Relaxed structures: Im-3m Li(100) on Fm-3m ZrN(100)

8 cells of Li(100) on 9 of ZrN(100), with [011] along [011]; the film is strained by −1.1% and −1.1% in the plane and +2.2% along its normal. The learned potential PET-MAD placed the film on the substrate, for up to three pairs of terminations. DFT then relaxed up to 6 Å on each side of the interface, with the rest of the substrate held and the rest of the film rigid, and the same atoms of each slab alone.

The interface (Li56N54Zr54), relaxed in r2SCAN+rVV10:
164
Lattice="9.716 0 0 0 9.716 0 0 0 38.4" pbc="T T F"
N 0.004 0.001 7.214
N 3.243 0.001 7.214
N 6.482 0.001 7.214
N 0.004 3.24 7.214
N 3.243 3.24 7.214
N 6.482 3.24 7.214
N 0.004 6.478 7.214
N 3.243 6.478 7.214
N 6.482 6.478 7.214
Zr 1.621 1.62 7.418
Zr 4.859 1.62 7.418
Zr 8.098 1.62 7.418
Zr 1.621 4.858 7.418
Zr 4.859 4.858 7.418
Zr 8.098 4.858 7.418
Zr 1.621 8.097 7.418
Zr 4.859 8.097 7.418
Zr 8.098 8.097 7.418
N 1.621 1.619 9.569
N 4.86 1.619 9.569
N 8.099 1.619 9.569
Zr 0 3.237 9.602
Zr 3.238 3.237 9.602
Zr 6.477 3.237 9.602
N 1.621 4.857 9.569
N 4.86 4.857 9.569
N 8.099 4.857 9.569
Zr 0 6.476 9.602
Zr 3.238 6.476 9.602
Zr 6.477 6.476 9.602
N 1.621 8.096 9.569
N 4.86 8.096 9.569
N 8.099 8.096 9.569
Zr 0 9.715 9.602
Zr 3.238 9.715 9.602
Zr 6.477 9.715 9.602
N 0 0 11.879
N 3.239 0 11.879
N 6.477 0 11.879
Zr 1.619 1.619 11.879
Zr 4.858 1.619 11.879
Zr 8.097 1.619 11.879
N 0 3.239 11.879
N 3.239 3.239 11.879
N 6.477 3.239 11.879
Zr 1.619 4.858 11.879
Zr 4.858 4.858 11.879
Zr 8.097 4.858 11.879
N 0 6.477 11.879
N 3.239 6.477 11.879
N 6.477 6.477 11.879
Zr 1.619 8.097 11.879
Zr 4.858 8.097 11.879
Zr 8.097 8.097 11.879
Zr 0 0 14.169
Zr 3.239 0 14.169
Zr 6.477 0 14.169
N 1.619 1.619 14.169
N 4.858 1.619 14.169
N 8.097 1.619 14.169
Zr 0 3.239 14.169
Zr 3.239 3.239 14.169
Zr 6.477 3.239 14.169
N 1.619 4.858 14.169
N 4.858 4.858 14.169
N 8.097 4.858 14.169
Zr 0 6.477 14.169
Zr 3.239 6.477 14.169
Zr 6.477 6.477 14.169
N 1.619 8.097 14.169
N 4.858 8.097 14.169
N 8.097 8.097 14.169
Zr 1.615 1.616 16.44
Zr 4.858 1.618 16.438
Zr 8.099 1.617 16.444
Zr 1.617 4.859 16.438
Zr 4.858 4.858 16.434
Zr 8.099 4.858 16.438
Zr 1.616 8.1 16.443
Zr 4.858 8.099 16.438
Zr 8.1 8.101 16.44
N 0 0 16.501
N 3.238 0.001 16.494
N 6.477 0 16.494
N 0 3.239 16.494
N 3.237 3.237 16.486
N 6.479 3.238 16.485
N 0 6.478 16.494
N 3.237 6.479 16.484
N 6.479 6.479 16.486
Zr 0 0.001 18.733
Zr 3.241 0.002 18.715
Zr 6.475 0 18.716
N 1.623 1.623 18.721
N 4.855 1.624 18.72
N 8.091 1.625 18.711
Zr 0.001 3.241 18.716
Zr 3.238 3.239 18.698
Zr 6.473 3.244 18.679
N 1.623 4.857 18.719
N 4.857 4.859 18.722
N 8.092 4.861 18.721
Zr 3.242 6.474 18.677
Zr 6.477 6.478 18.698
Zr 9.715 6.476 18.715
N 1.624 8.093 18.711
N 4.86 8.093 18.719
N 8.093 8.094 18.721
Li 4.843 1.668 20.737
Li 8.056 1.662 20.691
Li 1.664 4.847 20.728
Li 4.858 4.86 20.74
Li 8.05 4.873 20.738
Li 1.658 8.06 20.693
Li 4.87 8.054 20.73
Li 1.635 1.631 20.753
Li 8.084 8.08 20.753
Li 9.706 0.001 22.368
Li 6.459 0.294 22.456
Li 3.236 3.274 22.536
Li 9.433 3.258 22.457
Li 0.308 6.444 22.468
Li 6.444 6.482 22.54
Li 3.273 9.418 22.469
Li 6.309 3.41 23.515
Li 3.397 6.323 23.563
Li 3.721 1.29 24.591
Li 8.442 1.288 24.556
Li 1.236 3.798 24.598
Li 8.44 6.016 24.592
Li 1.249 8.482 24.558
Li 5.937 8.494 24.598
Li 1.193 1.252 26.238
Li 6.051 1.252 26.238
Li 3.622 3.681 26.238
Li 8.48 3.681 26.238
Li 1.193 6.11 26.238
Li 6.051 6.11 26.238
Li 3.622 8.539 26.238
Li 8.48 8.539 26.238
Li 3.619 1.255 27.958
Li 8.477 1.255 27.958
Li 1.19 3.684 27.958
Li 6.048 3.684 27.958
Li 3.619 6.113 27.958
Li 8.477 6.113 27.958
Li 1.19 8.542 27.958
Li 6.048 8.542 27.958
Li 1.189 1.26 29.681
Li 6.047 1.26 29.681
Li 3.618 3.689 29.681
Li 8.476 3.689 29.681
Li 1.189 6.118 29.681
Li 6.047 6.118 29.681
Li 3.618 8.547 29.681
Li 8.476 8.547 29.681
Li 3.615 1.262 31.567
Li 8.473 1.262 31.567
Li 1.185 3.691 31.567
Li 6.043 3.691 31.567
Li 3.615 6.12 31.567
Li 8.473 6.12 31.567
Li 1.185 8.549 31.567
Li 6.043 8.549 31.567

The strained slab of Im-3m Li(100) alone (Li56), relaxed in r2SCAN+rVV10:
56
Lattice="9.716 0 0 0 9.716 0 0 0 24" pbc="T T F"
Li 3.617 1.278 6.513
Li 8.475 1.278 6.513
Li 1.188 3.707 6.513
Li 6.046 3.707 6.513
Li 3.617 6.136 6.513
Li 8.475 6.136 6.513
Li 1.188 8.565 6.513
Li 6.046 8.565 6.513
Li 1.189 1.277 8.386
Li 6.047 1.277 8.386
Li 3.618 3.706 8.386
Li 8.476 3.706 8.386
Li 1.189 6.135 8.386
Li 6.047 6.135 8.386
Li 3.618 8.564 8.386
Li 8.476 8.564 8.386
Li 3.619 1.275 10.183
Li 8.477 1.275 10.183
Li 1.19 3.704 10.183
Li 6.048 3.704 10.183
Li 3.619 6.133 10.183
Li 8.477 6.133 10.183
Li 1.19 8.562 10.183
Li 6.048 8.562 10.183
Li 1.191 1.273 12
Li 6.049 1.273 12
Li 3.62 3.702 12
Li 8.478 3.702 12
Li 1.191 6.131 12
Li 6.049 6.131 12
Li 3.62 8.56 12
Li 8.478 8.56 12
Li 3.617 1.276 13.72
Li 8.475 1.276 13.72
Li 1.188 3.705 13.72
Li 6.046 3.705 13.72
Li 3.617 6.134 13.72
Li 8.475 6.134 13.72
Li 1.188 8.563 13.72
Li 6.046 8.563 13.72
Li 1.187 1.281 15.443
Li 6.045 1.281 15.443
Li 3.616 3.71 15.443
Li 8.474 3.71 15.443
Li 1.187 6.139 15.443
Li 6.045 6.139 15.443
Li 3.616 8.568 15.443
Li 8.474 8.568 15.443
Li 3.613 1.283 17.329
Li 8.471 1.283 17.329
Li 1.184 3.712 17.329
Li 6.042 3.712 17.329
Li 3.613 6.141 17.329
Li 8.471 6.141 17.329
Li 1.184 8.57 17.329
Li 6.042 8.57 17.329
